Relaxed structures from a DFT study of Se on Ru's site at the coherent twin boundary on (10-11) in Ru (P63/mmc)

They can include metastable forms and reference structures, such as a clean host or a free molecule. Learned potentials proposed many of the starting structures, and made any amorphous part.

A guest at one site (Ru251Se), relaxed in r2SCAN:
252
Lattice="0 -9.7272 0 9.465 4.8636 0 0 0 37.0777" pbc="T T T"
Ru 0 -4.648 0.804
Ru 2.704 -4.648 0.804
Ru 5.408 -4.648 0.803
Ru 8.114 -4.647 0.804
Ru 1.352 0.217 0.805
Ru 4.056 0.217 0.804
Ru 6.761 0.216 0.803
Ru 0 -7.267 1.144
Ru 2.704 -7.267 1.144
Ru 1.352 -2.403 1.146
Ru 4.056 -2.403 1.147
Ru 6.762 -2.402 1.144
Ru 5.407 2.461 1.144
Ru 8.113 2.46 1.147
Ru 1.352 -5.773 2.852
Ru 4.055 -5.773 2.854
Ru 6.759 -5.772 2.853
Ru 0 -0.91 2.851
Ru 2.705 -0.91 2.851
Ru 5.41 -0.909 2.853
Ru 8.114 -0.909 2.854
Ru 1.352 -8.395 3.202
Ru -0.001 -3.53 3.196
Ru 2.705 -3.53 3.196
Ru 5.408 -3.529 3.196
Ru 8.113 -3.532 3.198
Ru 4.057 1.331 3.198
Ru 6.761 1.335 3.196
Ru 0.001 -6.912 4.92
Ru 2.703 -6.912 4.92
Ru 5.41 -6.91 4.916
Ru 1.352 -2.041 4.919
Ru 4.056 -2.042 4.916
Ru 6.76 -2.047 4.916
Ru 8.113 2.822 4.916
Ru -0.001 -9.525 5.241
Ru 1.352 -4.656 5.246
Ru 6.761 -4.661 5.236
Ru 2.705 0.202 5.241
Ru 5.408 0.202 5.236
Ru 4.043 -4.668 5.252
Ru 8.126 0.196 5.252
Ru 0.001 -3.166 6.943
Ru 2.703 -3.166 6.943
Ru 5.41 -3.174 6.939
Ru 8.108 -3.174 6.933
Ru 4.061 1.69 6.933
Ru 6.759 1.69 6.939
Ru 1.352 -8.035 6.97
Ru 5.416 -5.75 7.325
Ru 2.757 -5.729 7.289
Ru 1.352 -0.88 7.343
Ru 4.059 -0.895 7.318
Ru 6.753 -0.887 7.325
Ru 9.413 -0.865 7.289
Ru 8.11 3.968 7.318
Se 1.352 -6.903 9.217
Ru 4.078 -6.941 9.217
Ru 9.464 -4.362 9.217
Ru 1.352 -4.276 9.217
Ru 4.064 -4.32 9.217
Ru 6.758 -4.327 9.217
Ru 2.715 -2.075 9.217
Ru 5.419 -2.072 9.217
Ru 8.092 -2.077 9.217
Ru 2.705 0.501 9.217
Ru 5.412 0.537 9.217
Ru 8.106 0.544 9.217
Ru 6.75 2.792 9.217
Ru 9.455 2.789 9.217
Ru 5.416 -5.75 11.108
Ru 2.757 -5.729 11.145
Ru 1.352 -0.88 11.091
Ru 4.059 -0.895 11.115
Ru 6.753 -0.887 11.108
Ru 9.413 -0.865 11.145
Ru 8.11 3.968 11.115
Ru 1.352 -8.035 11.463
Ru 0.001 -3.166 11.491
Ru 2.703 -3.166 11.491
Ru 5.41 -3.174 11.494
Ru 8.108 -3.174 11.501
Ru 4.061 1.69 11.501
Ru 6.759 1.69 11.494
Ru -0.001 -9.525 13.192
Ru 1.352 -4.656 13.187
Ru 4.043 -4.668 13.181
Ru 6.761 -4.661 13.197
Ru 2.705 0.202 13.192
Ru 5.408 0.202 13.197
Ru 8.126 0.196 13.181
Ru 0.001 -6.912 13.514
Ru 2.703 -6.912 13.514
Ru 5.41 -6.91 13.517
Ru 1.352 -2.041 13.514
Ru 4.056 -2.042 13.517
Ru 6.76 -2.047 13.517
Ru 8.113 2.822 13.517
Ru 1.352 -8.395 15.232
Ru -0.001 -3.53 15.237
Ru 2.705 -3.53 15.237
Ru 5.408 -3.529 15.238
Ru 8.113 -3.532 15.235
Ru 4.057 1.331 15.235
Ru 6.761 1.335 15.238
Ru 1.352 -5.773 15.581
Ru 4.055 -5.773 15.579
Ru 6.759 -5.772 15.581
Ru 0 -0.91 15.583
Ru 2.705 -0.91 15.583
Ru 5.41 -0.909 15.581
Ru 8.114 -0.909 15.579
Ru 0 -7.267 17.29
Ru 2.704 -7.267 17.29
Ru 1.352 -2.403 17.288
Ru 4.056 -2.403 17.287
Ru 6.762 -2.402 17.289
Ru 5.407 2.461 17.289
Ru 8.113 2.46 17.287
Ru 0 -4.648 17.63
Ru 2.704 -4.648 17.63
Ru 5.408 -4.648 17.63
Ru 8.114 -4.647 17.629
Ru 1.352 0.217 17.629
Ru 4.056 0.217 17.629
Ru 6.761 0.216 17.63
Ru 1.352 -6.138 19.343
Ru 4.057 -6.138 19.342
Ru 6.761 -6.137 19.344
Ru 0.001 -1.274 19.344
Ru 2.704 -1.274 19.344
Ru 5.408 -1.274 19.344
Ru 8.112 -1.274 19.342
Ru -0.001 -8.383 19.684
Ru 1.352 -3.52 19.683
Ru 4.056 -3.519 19.683
Ru 6.76 -3.518 19.684
Ru 2.705 1.344 19.684
Ru 5.409 1.345 19.684
Ru 8.113 1.345 19.683
Ru 0.001 -5.012 21.392
Ru 2.704 -5.012 21.392
Ru 5.408 -5.013 21.392
Ru 8.113 -5.014 21.391
Ru 1.352 -0.15 21.391
Ru 4.057 -0.15 21.391
Ru 6.761 -0.15 21.392
Ru 1.352 -7.255 21.738
Ru 4.056 -7.255 21.737
Ru 0 -2.392 21.738
Ru 2.704 -2.392 21.738
Ru 5.409 -2.392 21.738
Ru 8.113 -2.392 21.737
Ru 6.761 2.471 21.738
Ru 0 -8.741 23.459
Ru 1.352 -3.878 23.458
Ru 4.056 -3.878 23.459
Ru 6.761 -3.878 23.459
Ru 2.704 0.986 23.459
Ru 5.408 0.986 23.459
Ru 8.113 0.986 23.459
Ru 0 -6.124 23.779
Ru 2.704 -6.124 23.779
Ru 5.409 -6.124 23.779
Ru 1.352 -1.26 23.779
Ru 4.056 -1.26 23.779
Ru 6.761 -1.261 23.779
Ru 8.113 3.603 23.779
Ru 1.352 -7.614 25.478
Ru 4.056 -7.614 25.478
Ru 0 -2.75 25.479
Ru 2.704 -2.75 25.479
Ru 5.409 -2.75 25.478
Ru 8.113 -2.751 25.478
Ru 6.761 2.113 25.478
Ru 1.352 -5.036 25.869
Ru 4.056 -5.036 25.869
Ru 6.761 -5.036 25.869
Ru 0 -0.172 25.87
Ru 2.704 -0.172 25.87
Ru 5.409 -0.172 25.869
Ru 8.113 -0.172 25.869
Ru 1.352 -8.705 27.756
Ru 0 -6.465 27.756
Ru 2.704 -6.465 27.756
Ru 5.409 -6.465 27.756
Ru 0 -3.842 27.756
Ru 2.704 -3.842 27.756
Ru 5.409 -3.841 27.756
Ru 8.112 -3.841 27.756
Ru 1.352 -1.602 27.756
Ru 4.056 -1.601 27.756
Ru 6.761 -1.601 27.756
Ru 4.057 1.022 27.756
Ru 6.761 1.022 27.756
Ru 8.113 3.262 27.756
Ru 1.352 -5.036 29.642
Ru 4.056 -5.036 29.642
Ru 6.761 -5.036 29.642
Ru 0 -0.172 29.642
Ru 2.704 -0.172 29.642
Ru 5.409 -0.172 29.642
Ru 8.113 -0.172 29.642
Ru 1.352 -7.614 30.033
Ru 4.056 -7.614 30.033
Ru 0 -2.75 30.032
Ru 2.704 -2.75 30.032
Ru 5.409 -2.75 30.033
Ru 8.113 -2.751 30.033
Ru 6.761 2.113 30.033
Ru 0 -6.124 31.732
Ru 2.704 -6.124 31.732
Ru 5.409 -6.124 31.732
Ru 1.352 -1.26 31.732
Ru 4.056 -1.26 31.732
Ru 6.761 -1.261 31.732
Ru 8.113 3.603 31.732
Ru 0 -8.741 32.052
Ru 1.352 -3.878 32.053
Ru 4.056 -3.878 32.052
Ru 6.761 -3.878 32.052
Ru 2.704 0.986 32.052
Ru 5.408 0.986 32.052
Ru 8.113 0.986 32.052
Ru 1.352 -7.255 33.773
Ru 4.056 -7.255 33.774
Ru 0 -2.392 33.773
Ru 2.704 -2.392 33.773
Ru 5.409 -2.392 33.773
Ru 8.113 -2.392 33.774
Ru 6.761 2.471 33.773
Ru 0.001 -5.012 34.119
Ru 2.704 -5.012 34.119
Ru 5.408 -5.013 34.12
Ru 8.113 -5.014 34.121
Ru 1.352 -0.15 34.12
Ru 4.057 -0.15 34.121
Ru 6.761 -0.15 34.12
Ru -0.001 -8.383 35.827
Ru 1.352 -3.52 35.829
Ru 4.056 -3.519 35.828
Ru 6.76 -3.518 35.827
Ru 2.705 1.344 35.827
Ru 5.409 1.345 35.827
Ru 8.113 1.345 35.828
Ru 1.352 -6.138 36.168
Ru 4.057 -6.138 36.169
Ru 6.761 -6.137 36.167
Ru 0.001 -1.274 36.167
Ru 2.704 -1.274 36.167
Ru 5.408 -1.274 36.167
Ru 8.112 -1.274 36.169

A guest at one site (Ru251Se), relaxed in r2SCAN:
252
Lattice="0 -9.7272 0 9.465 4.8636 0 0 0 37.0777" pbc="T T T"
Ru 0 -4.647 0.796
Ru 2.704 -4.648 0.798
Ru 5.409 -4.647 0.796
Ru 8.113 -4.647 0.793
Ru 1.352 0.218 0.794
Ru 4.057 0.218 0.794
Ru 6.76 0.217 0.793
Ru -0.001 -7.266 1.136
Ru 2.704 -7.263 1.138
Ru 1.353 -2.403 1.136
Ru 4.056 -2.403 1.136
Ru 6.761 -2.403 1.135
Ru 5.409 2.462 1.136
Ru 8.112 2.461 1.135
Ru 1.348 -5.772 2.838
Ru 4.061 -5.772 2.838
Ru 6.761 -5.772 2.843
Ru 2.704 -0.903 2.843
Ru 5.41 -0.911 2.84
Ru 8.113 -0.909 2.843
Ru 9.463 3.953 2.84
Ru 1.35 -8.396 3.183
Ru 0 -3.532 3.186
Ru 2.704 -3.524 3.196
Ru 5.408 -3.532 3.186
Ru 8.112 -3.528 3.188
Ru 4.059 1.331 3.183
Ru 6.762 1.335 3.188
Ru 0 -6.91 4.919
Ru 2.704 -6.897 4.902
Ru 5.409 -6.91 4.919
Ru 1.345 -2.045 4.907
Ru 4.063 -2.045 4.907
Ru 6.758 -2.047 4.908
Ru 8.116 2.816 4.908
Ru 1.352 -4.658 5.229
Ru 4.056 -4.658 5.229
Ru 6.762 -4.663 5.234
Ru 9.457 -4.663 5.218
Ru 2.704 0.2 5.224
Ru 5.416 0.2 5.218
Ru 8.111 0.201 5.234
Ru 1.333 -8.007 6.875
Ru 0 -3.182 6.935
Ru 2.704 -3.166 6.928
Ru 5.409 -3.182 6.935
Ru 8.117 -3.171 6.939
Ru 4.075 1.72 6.875
Ru 6.757 1.693 6.939
Ru 2.704 -5.755 7.326
Ru -0.001 -5.744 7.335
Ru 5.409 -5.744 7.335
Ru 1.338 -0.91 7.275
Ru 4.07 -0.91 7.275
Ru 6.76 -0.887 7.324
Ru 8.114 3.976 7.324
Ru 1.361 -6.962 9.217
Ru 4.048 -6.962 9.217
Ru 1.347 -4.325 9.217
Ru 4.061 -4.325 9.217
Ru 6.765 -4.314 9.217
Ru 9.401 -4.327 9.217
Ru 0.014 -2.071 9.217
Ru 2.704 -2.097 9.217
Ru 5.394 -2.071 9.217
Ru 8.108 -2.069 9.217
Se 2.704 0.512 9.217
Ru 5.472 0.537 9.217
Ru 8.109 0.55 9.217
Ru 6.766 2.795 9.217
Ru 2.704 -5.755 11.108
Ru -0.001 -5.744 11.098
Ru 5.409 -5.744 11.098
Ru 6.76 -0.887 11.109
Ru 8.114 3.976 11.109
Ru 1.338 -0.91 11.158
Ru 4.07 -0.91 11.158
Ru 0 -3.182 11.498
Ru 2.704 -3.166 11.506
Ru 5.409 -3.182 11.498
Ru 8.117 -3.171 11.495
Ru 6.757 1.693 11.495
Ru 1.333 -8.007 11.558
Ru 4.075 1.72 11.558
Ru 1.352 -4.658 13.204
Ru 4.056 -4.658 13.204
Ru 6.762 -4.663 13.2
Ru 9.457 -4.663 13.216
Ru 2.704 0.2 13.209
Ru 5.416 0.2 13.216
Ru 8.111 0.201 13.2
Ru 0 -6.91 13.514
Ru 2.704 -6.897 13.531
Ru 5.409 -6.91 13.514
Ru 1.345 -2.045 13.527
Ru 4.063 -2.045 13.527
Ru 6.758 -2.047 13.525
Ru 8.116 2.816 13.525
Ru 0 -3.532 15.247
Ru 2.704 -3.524 15.238
Ru 5.408 -3.532 15.247
Ru 8.112 -3.528 15.245
Ru 6.762 1.335 15.245
Ru 1.35 -8.396 15.251
Ru 4.059 1.331 15.251
Ru 1.348 -5.772 15.595
Ru 4.061 -5.772 15.595
Ru 6.761 -5.772 15.59
Ru 2.704 -0.903 15.59
Ru 5.41 -0.911 15.594
Ru 8.113 -0.909 15.59
Ru 9.463 3.953 15.594
Ru -0.001 -7.266 17.298
Ru 2.704 -7.263 17.295
Ru 1.353 -2.403 17.297
Ru 4.056 -2.403 17.297
Ru 6.761 -2.403 17.298
Ru 5.409 2.462 17.298
Ru 8.112 2.461 17.298
Ru 0 -4.647 17.637
Ru 2.704 -4.648 17.636
Ru 5.409 -4.647 17.637
Ru 8.113 -4.647 17.64
Ru 1.352 0.218 17.64
Ru 4.057 0.218 17.64
Ru 6.76 0.217 17.64
Ru 2.704 -1.272 19.35
Ru 1.351 -6.137 19.351
Ru 4.057 -6.137 19.351
Ru 6.761 -6.136 19.351
Ru 0.001 -1.274 19.351
Ru 5.408 -1.274 19.351
Ru 8.112 -1.273 19.351
Ru -0.001 -8.381 19.69
Ru 1.352 -3.518 19.691
Ru 4.056 -3.518 19.691
Ru 6.761 -3.518 19.692
Ru 2.704 1.346 19.691
Ru 5.409 1.346 19.69
Ru 8.113 1.345 19.692
Ru 0 -5.013 21.397
Ru 2.704 -5.011 21.397
Ru 5.408 -5.013 21.397
Ru 8.113 -5.013 21.397
Ru 1.351 -0.149 21.397
Ru 4.057 -0.149 21.397
Ru 6.76 -0.149 21.397
Ru 1.353 -7.254 21.744
Ru 4.055 -7.254 21.744
Ru 0 -2.392 21.743
Ru 2.704 -2.391 21.743
Ru 5.409 -2.392 21.743
Ru 8.113 -2.391 21.743
Ru 6.761 2.472 21.743
Ru 0 -8.741 23.462
Ru 1.352 -3.877 23.462
Ru 4.057 -3.877 23.462
Ru 6.761 -3.877 23.463
Ru 2.704 0.987 23.463
Ru 5.408 0.986 23.462
Ru 8.113 0.987 23.463
Ru 0 -6.123 23.783
Ru 2.704 -6.124 23.783
Ru 5.409 -6.123 23.783
Ru 1.353 -1.26 23.783
Ru 4.056 -1.26 23.783
Ru 6.761 -1.26 23.783
Ru 8.113 3.604 23.783
Ru 1.352 -7.613 25.481
Ru 4.057 -7.613 25.481
Ru 0 -2.75 25.48
Ru 2.704 -2.749 25.481
Ru 5.408 -2.75 25.48
Ru 8.113 -2.749 25.481
Ru 6.761 2.114 25.481
Ru 1.352 -5.035 25.871
Ru 4.056 -5.035 25.871
Ru 6.761 -5.035 25.871
Ru 0 -0.172 25.87
Ru 2.704 -0.172 25.871
Ru 5.409 -0.172 25.87
Ru 8.113 -0.172 25.871
Ru 1.352 -8.705 27.756
Ru 0 -6.465 27.756
Ru 2.704 -6.465 27.756
Ru 5.408 -6.465 27.756
Ru 0 -3.841 27.756
Ru 2.704 -3.841 27.756
Ru 5.409 -3.841 27.756
Ru 8.113 -3.841 27.756
Ru 1.352 -1.601 27.756
Ru 4.056 -1.601 27.756
Ru 6.761 -1.601 27.756
Ru 4.056 1.023 27.756
Ru 6.76 1.023 27.756
Ru 8.112 3.262 27.756
Ru 1.352 -5.035 29.641
Ru 4.056 -5.035 29.641
Ru 6.761 -5.035 29.64
Ru 0 -0.172 29.641
Ru 2.704 -0.172 29.64
Ru 5.409 -0.172 29.641
Ru 8.113 -0.172 29.64
Ru 1.352 -7.613 30.03
Ru 4.057 -7.613 30.03
Ru 0 -2.75 30.031
Ru 2.704 -2.749 30.03
Ru 5.408 -2.75 30.031
Ru 8.113 -2.749 30.031
Ru 6.761 2.114 30.031
Ru 0 -6.123 31.728
Ru 2.704 -6.124 31.729
Ru 5.409 -6.123 31.728
Ru 1.353 -1.26 31.728
Ru 4.056 -1.26 31.728
Ru 6.761 -1.26 31.728
Ru 8.113 3.604 31.728
Ru 0 -8.741 32.049
Ru 1.352 -3.877 32.049
Ru 4.057 -3.877 32.049
Ru 6.761 -3.877 32.049
Ru 2.704 0.987 32.048
Ru 5.408 0.986 32.049
Ru 8.113 0.987 32.049
Ru 1.353 -7.254 33.767
Ru 4.055 -7.254 33.767
Ru 0 -2.392 33.768
Ru 2.704 -2.391 33.768
Ru 5.409 -2.392 33.768
Ru 8.113 -2.391 33.768
Ru 6.761 2.472 33.768
Ru 0 -5.013 34.114
Ru 2.704 -5.011 34.114
Ru 5.408 -5.013 34.114
Ru 8.113 -5.013 34.114
Ru 1.351 -0.149 34.114
Ru 4.057 -0.149 34.114
Ru 6.76 -0.149 34.114
Ru -0.001 -8.381 35.822
Ru 1.352 -3.518 35.82
Ru 4.056 -3.518 35.82
Ru 6.761 -3.518 35.819
Ru 2.704 1.346 35.82
Ru 5.409 1.346 35.822
Ru 8.113 1.345 35.819
Ru 1.351 -6.137 36.16
Ru 4.057 -6.137 36.16
Ru 6.761 -6.136 36.16
Ru 0.001 -1.274 36.16
Ru 2.704 -1.272 36.161
Ru 5.408 -1.274 36.16
Ru 8.112 -1.273 36.16

A guest at one site (Ru251Se), relaxed in r2SCAN:
252
Lattice="0 -9.7272 0 9.465 4.8636 0 0 0 37.0777" pbc="T T T"
Ru 0.001 -4.654 0.802
Ru 2.704 -4.656 0.801
Ru 5.408 -4.654 0.802
Ru 8.112 -4.654 0.801
Ru 1.352 0.207 0.8
Ru 4.057 0.207 0.8
Ru 6.762 0.209 0.801
Ru 2.704 -7.273 1.144
Ru 1.352 -2.413 1.139
Ru 4.057 -2.413 1.139
Ru 6.759 -2.408 1.141
Ru 9.464 -2.41 1.142
Ru 5.41 2.453 1.142
Ru 8.115 2.455 1.141
Ru 1.351 -5.786 2.842
Ru 4.058 -5.786 2.842
Ru 6.763 -5.78 2.845
Ru 8.111 -0.917 2.845
Ru 0.002 -0.912 2.851
Ru 2.704 -0.912 2.85
Ru 5.407 -0.912 2.851
Ru 1.352 -8.402 3.199
Ru 0.009 -3.542 3.204
Ru 2.704 -3.529 3.2
Ru 5.399 -3.542 3.204
Ru 8.117 -3.536 3.192
Ru 4.057 1.325 3.199
Ru 6.757 1.328 3.192
Ru 2.704 -6.925 4.937
Ru 5.411 -6.922 4.923
Ru 6.764 -2.053 4.916
Ru 9.462 -2.058 4.923
Ru 1.354 -2.048 4.918
Ru 4.054 -2.048 4.918
Ru 8.109 2.811 4.916
Ru 1.309 -4.65 5.202
Ru 4.099 -4.65 5.202
Ru 6.762 -4.669 5.23
Ru 9.457 -4.676 5.23
Ru 2.704 0.203 5.246
Ru 5.417 0.188 5.23
Ru 8.112 0.194 5.23
Ru 1.323 -8.096 6.93
Ru 5.42 -3.165 6.94
Ru 8.104 -3.176 6.94
Ru 4.085 1.631 6.93
Ru 6.77 1.687 6.94
Ru 9.453 1.698 6.94
Ru 2.704 -3.175 6.964
Se 2.704 -5.67 7.288
Ru 5.458 -5.741 7.32
Ru 1.351 -0.902 7.329
Ru 4.057 -0.902 7.329
Ru 6.779 -0.881 7.333
Ru 9.416 -0.878 7.32
Ru 8.094 3.983 7.333
Ru 0.012 -9.168 9.216
Ru 1.376 -6.915 9.196
Ru 4.033 -6.915 9.196
Ru 6.763 -4.309 9.232
Ru 2.704 -2.059 9.228
Ru 5.424 -2.052 9.217
Ru 8.117 -2.074 9.219
Ru 2.704 0.56 9.231
Ru 5.396 0.559 9.216
Ru 8.11 0.554 9.232
Ru 6.757 2.79 9.219
Ru 9.449 2.811 9.217
Ru 1.325 -4.261 9.334
Ru 4.084 -4.261 9.334
Ru 5.41 -5.758 11.112
Ru 2.704 -5.732 11.105
Ru 1.35 -0.88 11.108
Ru 4.059 -0.88 11.108
Ru 6.758 -0.889 11.115
Ru 9.464 -0.894 11.112
Ru 8.115 3.975 11.115
Ru 1.347 -8.03 11.477
Ru 0.004 -3.178 11.482
Ru 2.704 -3.159 11.503
Ru 5.405 -3.178 11.482
Ru 8.114 -3.171 11.497
Ru 4.061 1.697 11.477
Ru 6.76 1.693 11.497
Ru 1.352 -4.657 13.203
Ru 4.057 -4.657 13.203
Ru 6.756 -4.656 13.196
Ru 9.464 -4.656 13.197
Ru 2.704 0.221 13.184
Ru 5.41 0.208 13.197
Ru 8.117 0.208 13.196
Ru 0.001 -6.905 13.517
Ru 2.704 -6.902 13.511
Ru 5.408 -6.905 13.517
Ru 1.347 -2.034 13.521
Ru 4.061 -2.034 13.521
Ru 6.761 -2.037 13.519
Ru 8.112 2.827 13.519
Ru 1.353 -8.387 15.235
Ru 0.001 -3.525 15.237
Ru 2.704 -3.524 15.236
Ru 5.408 -3.525 15.237
Ru 8.113 -3.526 15.237
Ru 4.056 1.34 15.235
Ru 6.761 1.338 15.237
Ru 1.353 -5.769 15.585
Ru 4.056 -5.769 15.585
Ru 6.76 -5.768 15.583
Ru 0 -0.902 15.581
Ru 2.704 -0.904 15.577
Ru 5.408 -0.902 15.581
Ru 8.114 -0.905 15.583
Ru 0.001 -7.264 17.29
Ru 2.704 -7.262 17.291
Ru 1.352 -2.399 17.289
Ru 4.057 -2.399 17.289
Ru 6.761 -2.399 17.29
Ru 5.408 2.463 17.29
Ru 8.112 2.465 17.29
Ru 0 -4.644 17.63
Ru 2.704 -4.643 17.631
Ru 5.409 -4.644 17.63
Ru 8.112 -4.644 17.632
Ru 1.353 0.22 17.631
Ru 4.056 0.22 17.631
Ru 6.761 0.22 17.632
Ru 1.352 -6.135 19.344
Ru 4.057 -6.135 19.344
Ru 6.761 -6.135 19.344
Ru 0 -1.272 19.344
Ru 2.704 -1.271 19.344
Ru 5.408 -1.272 19.344
Ru 8.113 -1.271 19.344
Ru 0 -8.38 19.684
Ru 1.353 -3.515 19.685
Ru 4.056 -3.515 19.685
Ru 6.761 -3.516 19.685
Ru 2.704 1.348 19.685
Ru 5.408 1.347 19.684
Ru 8.113 1.348 19.685
Ru 0 -5.011 21.391
Ru 2.704 -5.011 21.392
Ru 5.408 -5.011 21.391
Ru 8.113 -5.011 21.392
Ru 1.352 -0.148 21.391
Ru 4.057 -0.148 21.391
Ru 6.761 -0.148 21.392
Ru 1.352 -7.254 21.739
Ru 4.056 -7.254 21.739
Ru -0.001 -2.39 21.738
Ru 2.704 -2.39 21.737
Ru 5.409 -2.39 21.738
Ru 8.113 -2.39 21.739
Ru 6.76 2.474 21.739
Ru 0 -8.74 23.459
Ru 1.352 -3.876 23.458
Ru 4.056 -3.876 23.458
Ru 6.761 -3.876 23.459
Ru 2.704 0.987 23.459
Ru 5.408 0.987 23.459
Ru 8.113 0.987 23.459
Ru 0 -6.123 23.779
Ru 2.704 -6.123 23.779
Ru 5.409 -6.123 23.779
Ru 1.352 -1.259 23.78
Ru 4.056 -1.259 23.78
Ru 6.761 -1.259 23.779
Ru 8.113 3.604 23.779
Ru 1.352 -7.614 25.478
Ru 4.056 -7.614 25.478
Ru 0 -2.751 25.478
Ru 2.704 -2.751 25.478
Ru 5.408 -2.751 25.478
Ru 8.113 -2.75 25.478
Ru 6.761 2.113 25.478
Ru 1.352 -5.036 25.868
Ru 4.056 -5.036 25.868
Ru 6.76 -5.036 25.869
Ru 0 -0.173 25.868
Ru 2.704 -0.173 25.869
Ru 5.409 -0.173 25.868
Ru 8.113 -0.173 25.869
Ru 1.352 -8.706 27.754
Ru 0 -6.466 27.754
Ru 2.704 -6.467 27.755
Ru 5.408 -6.466 27.754
Ru 0 -3.843 27.755
Ru 2.704 -3.843 27.755
Ru 5.408 -3.843 27.755
Ru 8.113 -3.843 27.755
Ru 1.352 -1.603 27.754
Ru 4.057 -1.603 27.754
Ru 6.761 -1.603 27.754
Ru 4.057 1.021 27.754
Ru 6.761 1.021 27.755
Ru 8.113 3.261 27.754
Ru 1.352 -5.038 29.64
Ru 4.056 -5.038 29.64
Ru 6.76 -5.038 29.641
Ru 0 -0.175 29.641
Ru 2.704 -0.175 29.64
Ru 5.409 -0.175 29.641
Ru 8.113 -0.175 29.641
Ru 1.352 -7.616 30.031
Ru 4.056 -7.616 30.031
Ru 0 -2.753 30.032
Ru 2.704 -2.754 30.032
Ru 5.408 -2.753 30.032
Ru 8.113 -2.753 30.031
Ru 6.761 2.111 30.031
Ru 0 -6.128 31.731
Ru 2.704 -6.128 31.73
Ru 5.408 -6.128 31.731
Ru 1.352 -1.264 31.73
Ru 4.057 -1.264 31.73
Ru 6.761 -1.264 31.73
Ru 8.113 3.599 31.73
Ru 1.353 -3.881 32.05
Ru 4.056 -3.881 32.05
Ru 2.704 0.982 32.05
Ru 0 -8.745 32.051
Ru 6.761 -3.881 32.051
Ru 5.409 0.982 32.051
Ru 8.113 0.982 32.051
Ru 1.352 -7.261 33.77
Ru 4.057 -7.261 33.77
Ru 0 -2.397 33.772
Ru 2.704 -2.397 33.772
Ru 5.408 -2.397 33.772
Ru 8.113 -2.396 33.771
Ru 6.761 2.467 33.771
Ru -0.001 -5.018 34.119
Ru 2.704 -5.018 34.118
Ru 5.409 -5.018 34.119
Ru 8.113 -5.018 34.117
Ru 1.352 -0.155 34.118
Ru 4.057 -0.155 34.118
Ru 6.761 -0.155 34.117
Ru 0 -8.388 35.826
Ru 1.352 -3.525 35.824
Ru 4.057 -3.525 35.824
Ru 6.761 -3.525 35.824
Ru 2.704 1.338 35.825
Ru 5.408 1.34 35.826
Ru 8.112 1.339 35.824
Ru 1.352 -6.145 36.165
Ru 4.056 -6.145 36.165
Ru 6.76 -6.143 36.164
Ru 0.001 -1.28 36.167
Ru 2.704 -1.282 36.165
Ru 5.408 -1.28 36.167
Ru 8.114 -1.28 36.164
